Relaxed crystal structures

Rh5HgSn6 (P4/mmm), relaxed in r2SCAN:
{"group": "P4/mmm", "cell": {"a": 3.277, "c": 21.05}, "sites": [["Hg", "1a", 0, 0, 0], ["Sn", "2h", 0.5, 0.5, 0.1238], ["Rh", "2g", 0, 0, 0.2073], ["Sn", "2h", 0.5, 0.5, 0.2758], ["Rh", "2g", 0, 0, 0.3531], ["Sn", "2h", 0.5, 0.5, 0.4257], ["Rh", "1b", 0, 0, 0.5]]}

TiRh4SnBi2 (I4/mmm), relaxed in r2SCAN:
{"group": "I4/mmm", "cell": {"a": 4.475, "c": 14.292}, "sites": [["Ti", "2a", 0, 0, 0], ["Sn", "2b", 0, 0, 0.5], ["Rh", "8g", 0, 0.5, 0.1043], ["Bi", "4e", 0, 0, 0.2445]]}

Ir5HgSn6 (P-3m1), relaxed in r2SCAN:
{"group": "P-3m1", "cell": {"a": 4.134, "c": 16.609}, "sites": [["Hg", "1a", 0, 0, 0], ["Sn", "2d", "1/3", "2/3", 0.1069], ["Ir", "2c", 0, 0, 0.1701], ["Sn", "2d", "2/3", "1/3", 0.2593], ["Ir", "2c", 0, 0, 0.3356], ["Sn", "2d", "1/3", "2/3", 0.4189], ["Ir", "1b", 0, 0, 0.5]]}

Ir9HgSn8Sb2 (P-3m1), relaxed in r2SCAN:
{"group": "P-3m1", "cell": {"a": 4.052, "c": 28.517}, "sites": [["Hg", "1a", 0, 0, 0], ["Sb", "2d", "1/3", "2/3", 0.0688], ["Ir", "2c", 0, 0, 0.1101], ["Sn", "2d", "2/3", "1/3", 0.1621], ["Ir", "2c", 0, 0, 0.208], ["Sn", "2d", "1/3", "2/3", 0.2572], ["Ir", "2c", 0, 0, 0.3049], ["Sn", "2d", "2/3", "1/3", 0.3542], ["Ir", "2c", 0, 0, 0.4025], ["Sn", "2d", "1/3", "2/3", 0.4514], ["Ir", "1b", 0, 0, 0.5]]}

Ir9HgSn8Te2 (P-3m1), relaxed in r2SCAN:
{"group": "P-3m1", "cell": {"a": 3.99, "c": 30.959}, "sites": [["Hg", "1a", 0, 0, 0], ["Te", "2d", "1/3", "2/3", 0.0935], ["Ir", "2c", 0, 0, 0.1363], ["Sn", "2d", "2/3", "1/3", 0.1834], ["Ir", "2c", 0, 0, 0.2277], ["Sn", "2d", "1/3", "2/3", 0.2728], ["Ir", "2c", 0, 0, 0.3179], ["Sn", "2d", "2/3", "1/3", 0.3635], ["Ir", "2c", 0, 0, 0.409], ["Sn", "2d", "1/3", "2/3", 0.4545], ["Ir", "1b", 0, 0, 0.5]]}

Ir11AgSn10Te2 (P-3m1), relaxed in r2SCAN:
{"group": "P-3m1", "cell": {"a": 4.022, "c": 34.28}, "sites": [["Ag", "1a", 0, 0, 0], ["Te", "2d", "1/3", "2/3", 0.0546], ["Ir", "2c", 0, 0, 0.0922], ["Sn", "2d", "2/3", "1/3", 0.1344], ["Ir", "2c", 0, 0, 0.174], ["Sn", "2d", "1/3", "2/3", 0.2145], ["Ir", "2c", 0, 0, 0.2549], ["Sn", "2d", "2/3", "1/3", 0.2959], ["Ir", "2c", 0, 0, 0.3366], ["Sn", "2d", "1/3", "2/3", 0.3774], ["Ir", "2c", 0, 0, 0.4183], ["Sn", "2d", "2/3", "1/3", 0.4591], ["Ir", "1b", 0, 0, 0.5]]}

Ir9HgSn8Bi2 (P-3m1), relaxed in r2SCAN:
{"group": "P-3m1", "cell": {"a": 3.979, "c": 31.097}, "sites": [["Hg", "1a", 0, 0, 0], ["Bi", "2d", "1/3", "2/3", 0.0874], ["Ir", "2c", 0, 0, 0.1374], ["Sn", "2d", "2/3", "1/3", 0.1829], ["Ir", "2c", 0, 0, 0.228], ["Sn", "2d", "1/3", "2/3", 0.2735], ["Ir", "2c", 0, 0, 0.3185], ["Sn", "2d", "2/3", "1/3", 0.364], ["Ir", "2c", 0, 0, 0.4092], ["Sn", "2d", "1/3", "2/3", 0.4546], ["Ir", "1b", 0, 0, 0.5]]}

Ir9CdSn8Bi2 (P-3m1), relaxed in r2SCAN:
{"group": "P-3m1", "cell": {"a": 4.022, "c": 29.52}, "sites": [["Cd", "1a", 0, 0, 0], ["Bi", "2d", "1/3", "2/3", 0.0719], ["Ir", "2c", 0, 0, 0.1221], ["Sn", "2d", "2/3", "1/3", 0.1699], ["Ir", "2c", 0, 0, 0.2163], ["Sn", "2d", "1/3", "2/3", 0.2637], ["Ir", "2c", 0, 0, 0.3105], ["Sn", "2d", "2/3", "1/3", 0.3581], ["Ir", "2c", 0, 0, 0.4052], ["Sn", "2d", "1/3", "2/3", 0.4526], ["Ir", "1b", 0, 0, 0.5]]}

Ir5HgPb2Sn4 (P-3m1), relaxed in r2SCAN:
{"group": "P-3m1", "cell": {"a": 4.074, "c": 17.779}, "sites": [["Hg", "1a", 0, 0, 0], ["Pb", "2d", "1/3", "2/3", 0.1113], ["Ir", "2c", 0, 0, 0.1916], ["Sn", "2d", "2/3", "1/3", 0.2683], ["Ir", "2c", 0, 0, 0.3445], ["Sn", "2d", "1/3", "2/3", 0.4234], ["Ir", "1b", 0, 0, 0.5]]}

Ir11Pt2CdSn12Bi2 (P-3m1), relaxed in r2SCAN:
{"group": "P-3m1", "cell": {"a": 4.043, "c": 40.37}, "sites": [["Cd", "1a", 0, 0, 0], ["Bi", "2d", "1/3", "2/3", 0.0509], ["Ir", "2c", 0, 0, 0.0866], ["Sn", "2d", "2/3", "1/3", 0.1213], ["Ir", "2c", 0, 0, 0.1553], ["Sn", "2d", "1/3", "2/3", 0.1893], ["Ir", "2c", 0, 0, 0.2237], ["Sn", "2d", "2/3", "1/3", 0.2579], ["Ir", "2c", 0, 0, 0.2925], ["Sn", "2d", "1/3", "2/3", 0.3257], ["Pt", "2c", 0, 0, 0.3618], ["Sn", "2d", "2/3", "1/3", 0.3979], ["Ir", "2c", 0, 0, 0.4312], ["Sn", "2d", "1/3", "2/3", 0.4656], ["Ir", "1b", 0, 0, 0.5]]}

Ni2Ir11CdSn12Bi2 (P-3m1), relaxed in r2SCAN:
{"group": "P-3m1", "cell": {"a": 4.013, "c": 40.176}, "sites": [["Cd", "1a", 0, 0, 0], ["Bi", "2d", "1/3", "2/3", 0.0531], ["Ir", "2c", 0, 0, 0.0902], ["Sn", "2d", "2/3", "1/3", 0.1252], ["Ir", "2c", 0, 0, 0.1597], ["Sn", "2d", "1/3", "2/3", 0.1942], ["Ir", "2c", 0, 0, 0.2288], ["Sn", "2d", "2/3", "1/3", 0.2637], ["Ir", "2c", 0, 0, 0.2986], ["Sn", "2d", "1/3", "2/3", 0.3323], ["Ni", "2c", 0, 0, 0.3644], ["Sn", "2d", "2/3", "1/3", 0.3964], ["Ir", "2c", 0, 0, 0.4302], ["Sn", "2d", "1/3", "2/3", 0.4651], ["Ir", "1b", 0, 0, 0.5]]}

NiIr11PtCdSn12Bi2 (P3m1), relaxed in r2SCAN:
{"group": "P3m1", "cell": {"a": 4.027, "c": 40.304}, "sites": [["Cd", "1a", 0, 0, -0.0002], ["Bi", "1b", "1/3", "2/3", 0.0519], ["Ir", "1a", 0, 0, 0.0885], ["Sn", "1c", "2/3", "1/3", 0.1233], ["Ir", "1a", 0, 0, 0.1575], ["Sn", "1b", "1/3", "2/3", 0.1918], ["Ir", "1a", 0, 0, 0.2262], ["Sn", "1c", "2/3", "1/3", 0.2609], ["Ir", "1a", 0, 0, 0.2957], ["Sn", "1b", "1/3", "2/3", 0.3291], ["Ni", "1a", 0, 0, 0.3611], ["Sn", "1c", "2/3", "1/3", 0.3928], ["Ir", "1a", 0, 0, 0.4265], ["Sn", "1b", "1/3", "2/3", 0.461], ["Ir", "1a", 0, 0, 0.4959], ["Sn", "1c", "2/3", "1/3", 0.5302], ["Ir", "1a", 0, 0, 0.565], ["Sn", "1b", "1/3", "2/3", 0.5984], ["Pt", "1a", 0, 0, 0.6346], ["Sn", "1c", "2/3", "1/3", 0.671], ["Ir", "1a", 0, 0, 0.7043], ["Sn", "1b", "1/3", "2/3", 0.7391], ["Ir", "1a", 0, 0, 0.7734], ["Sn", "1c", "2/3", "1/3", 0.808], ["Ir", "1a", 0, 0, 0.8421], ["Sn", "1b", "1/3", "2/3", 0.8764], ["Ir", "1a", 0, 0, 0.9111], ["Bi", "1c", "2/3", "1/3", 0.9477]]}

NiIr11PtCdSn12Bi2 (P3m1), relaxed in r2SCAN:
{"group": "P3m1", "cell": {"a": 3.996, "c": 41.118}, "sites": [["Cd", "1a", 0, 0, 0.0028], ["Bi", "1b", "1/3", "2/3", 0.0557], ["Ni", "1a", 0, 0, 0.0897], ["Sn", "1c", "2/3", "1/3", 0.1204], ["Ir", "1a", 0, 0, 0.154], ["Sn", "1b", "1/3", "2/3", 0.1881], ["Ir", "1a", 0, 0, 0.2223], ["Sn", "1c", "2/3", "1/3", 0.2565], ["Ir", "1a", 0, 0, 0.2906], ["Sn", "1b", "1/3", "2/3", 0.3248], ["Ir", "1a", 0, 0, 0.359], ["Sn", "1c", "2/3", "1/3", 0.3932], ["Ir", "1a", 0, 0, 0.4274], ["Sn", "1b", "1/3", "2/3", 0.4616], ["Ir", "1a", 0, 0, 0.4958], ["Sn", "1c", "2/3", "1/3", 0.53], ["Ir", "1a", 0, 0, 0.5642], ["Sn", "1b", "1/3", "2/3", 0.5984], ["Ir", "1a", 0, 0, 0.6326], ["Sn", "1c", "2/3", "1/3", 0.6667], ["Ir", "1a", 0, 0, 0.701], ["Sn", "1b", "1/3", "2/3", 0.7349], ["Ir", "1a", 0, 0, 0.7693], ["Sn", "1c", "2/3", "1/3", 0.803], ["Ir", "1a", 0, 0, 0.8372], ["Sn", "1b", "1/3", "2/3", 0.8706], ["Pt", "1a", 0, 0, 0.906], ["Bi", "1c", "2/3", "1/3", 0.9454]]}

NiIr11PtCdSn12Bi2 (R3m), relaxed in r2SCAN:
{"group": "R3m", "cell": {"a": 3.991, "c": 123.369}, "sites": [["Ni", "3a", 0, 0, 0], ["Ir", "3a", 0, 0, 0.0215], ["Ir", "3a", 0, 0, 0.0443], ["Ir", "3a", 0, 0, 0.067], ["Ir", "3a", 0, 0, 0.0899], ["Ir", "3a", 0, 0, 0.1127], ["Ir", "3a", 0, 0, 0.1355], ["Ir", "3a", 0, 0, 0.1584], ["Ir", "3a", 0, 0, 0.1812], ["Ir", "3a", 0, 0, 0.204], ["Ir", "3a", 0, 0, 0.2268], ["Ir", "3a", 0, 0, 0.2494], ["Pt", "3a", 0, 0, 0.2724], ["Cd", "3a", 0, 0, 0.6373], ["Sn", "3a", 0, 0, 0.3662], ["Sn", "3a", 0, 0, 0.4118], ["Sn", "3a", 0, 0, 0.4575], ["Sn", "3a", 0, 0, 0.5031], ["Sn", "3a", 0, 0, 0.5487], ["Sn", "3a", 0, 0, 0.594], ["Sn", "3a", 0, 0, 0.6769], ["Sn", "3a", 0, 0, 0.7223], ["Sn", "3a", 0, 0, 0.768], ["Sn", "3a", 0, 0, 0.8136], ["Sn", "3a", 0, 0, 0.8592], ["Sn", "3a", 0, 0, 0.9047], ["Bi", "3a", 0, 0, 0.3218], ["Bi", "3a", 0, 0, 0.9522]]}

Ir9HgSn8Bi2 (R-3m), relaxed in r2SCAN:
{"group": "R-3m", "cell": {"a": 3.988, "c": 91.383}, "sites": [["Hg", "3a", 0, 0, 0], ["Bi", "6c", 0, 0, 0.6934], ["Ir", "6c", 0, 0, 0.3769], ["Ir", "6c", 0, 0, 0.4077], ["Ir", "6c", 0, 0, 0.4384], ["Ir", "6c", 0, 0, 0.4692], ["Ir", "3b", 0, 0, 0.5], ["Sn", "6c", 0, 0, 0.059], ["Sn", "6c", 0, 0, 0.7564], ["Sn", "6c", 0, 0, 0.1205], ["Sn", "6c", 0, 0, 0.8179]]}

Ni2Ir11HgSn12Bi2 (R-3m), relaxed in r2SCAN:
{"group": "R-3m", "cell": {"a": 3.978, "c": 123.161}, "sites": [["Ni", "6c", 0, 0, 0.1362], ["Ir", "3a", 0, 0, 0], ["Ir", "6c", 0, 0, 0.0229], ["Ir", "6c", 0, 0, 0.0458], ["Ir", "6c", 0, 0, 0.0688], ["Ir", "6c", 0, 0, 0.0917], ["Ir", "6c", 0, 0, 0.1146], ["Hg", "3b", 0, 0, 0.5], ["Sn", "6c", 0, 0, 0.2302], ["Sn", "6c", 0, 0, 0.276], ["Sn", "6c", 0, 0, 0.3219], ["Sn", "6c", 0, 0, 0.3677], ["Sn", "6c", 0, 0, 0.4136], ["Sn", "6c", 0, 0, 0.4593], ["Bi", "6c", 0, 0, 0.1856]]}

Ir11Pt2HgSn12Bi2 (R-3m), relaxed in r2SCAN:
{"group": "R-3m", "cell": {"a": 3.996, "c": 125.303}, "sites": [["Ir", "3a", 0, 0, 0], ["Ir", "6c", 0, 0, 0.0225], ["Ir", "6c", 0, 0, 0.0449], ["Ir", "6c", 0, 0, 0.0674], ["Ir", "6c", 0, 0, 0.0898], ["Ir", "6c", 0, 0, 0.1121], ["Pt", "6c", 0, 0, 0.1348], ["Hg", "3b", 0, 0, 0.5], ["Sn", "6c", 0, 0, 0.2325], ["Sn", "6c", 0, 0, 0.2772], ["Sn", "6c", 0, 0, 0.3221], ["Sn", "6c", 0, 0, 0.367], ["Sn", "6c", 0, 0, 0.4118], ["Sn", "6c", 0, 0, 0.4564], ["Bi", "6c", 0, 0, 0.1858]]}

Rh2Ir7HgSn8Bi2 (R-3m), relaxed in r2SCAN:
{"group": "R-3m", "cell": {"a": 3.975, "c": 91.208}, "sites": [["Hg", "3a", 0, 0, 0], ["Bi", "6c", 0, 0, 0.6927], ["Rh", "6c", 0, 0, 0.3761], ["Ir", "6c", 0, 0, 0.4072], ["Ir", "6c", 0, 0, 0.4381], ["Ir", "6c", 0, 0, 0.469], ["Ir", "3b", 0, 0, 0.5], ["Sn", "6c", 0, 0, 0.0585], ["Sn", "6c", 0, 0, 0.756], ["Sn", "6c", 0, 0, 0.1203], ["Sn", "6c", 0, 0, 0.8179]]}

Rh2Ir7HgSn8Bi2 (R-3m), relaxed in r2SCAN:
{"group": "R-3m", "cell": {"a": 3.97, "c": 182.737}, "sites": [["Bi", "6c", 0, 0, 0.6741], ["Rh", "6c", 0, 0, 0.0159], ["Ir", "6c", 0, 0, 0.0315], ["Ir", "6c", 0, 0, 0.0469], ["Ir", "6c", 0, 0, 0.0624], ["Ir", "6c", 0, 0, 0.0778], ["Ir", "6c", 0, 0, 0.0933], ["Ir", "6c", 0, 0, 0.1088], ["Ir", "6c", 0, 0, 0.1242], ["Rh", "6c", 0, 0, 0.1397], ["Sn", "6c", 0, 0, 0.357], ["Sn", "6c", 0, 0, 0.7059], ["Sn", "6c", 0, 0, 0.388], ["Sn", "6c", 0, 0, 0.7368], ["Sn", "6c", 0, 0, 0.4189], ["Sn", "6c", 0, 0, 0.7677], ["Sn", "6c", 0, 0, 0.4498], ["Sn", "6c", 0, 0, 0.7986], ["Bi", "6c", 0, 0, 0.4815], ["Hg", "6c", 0, 0, 0.8278]]}
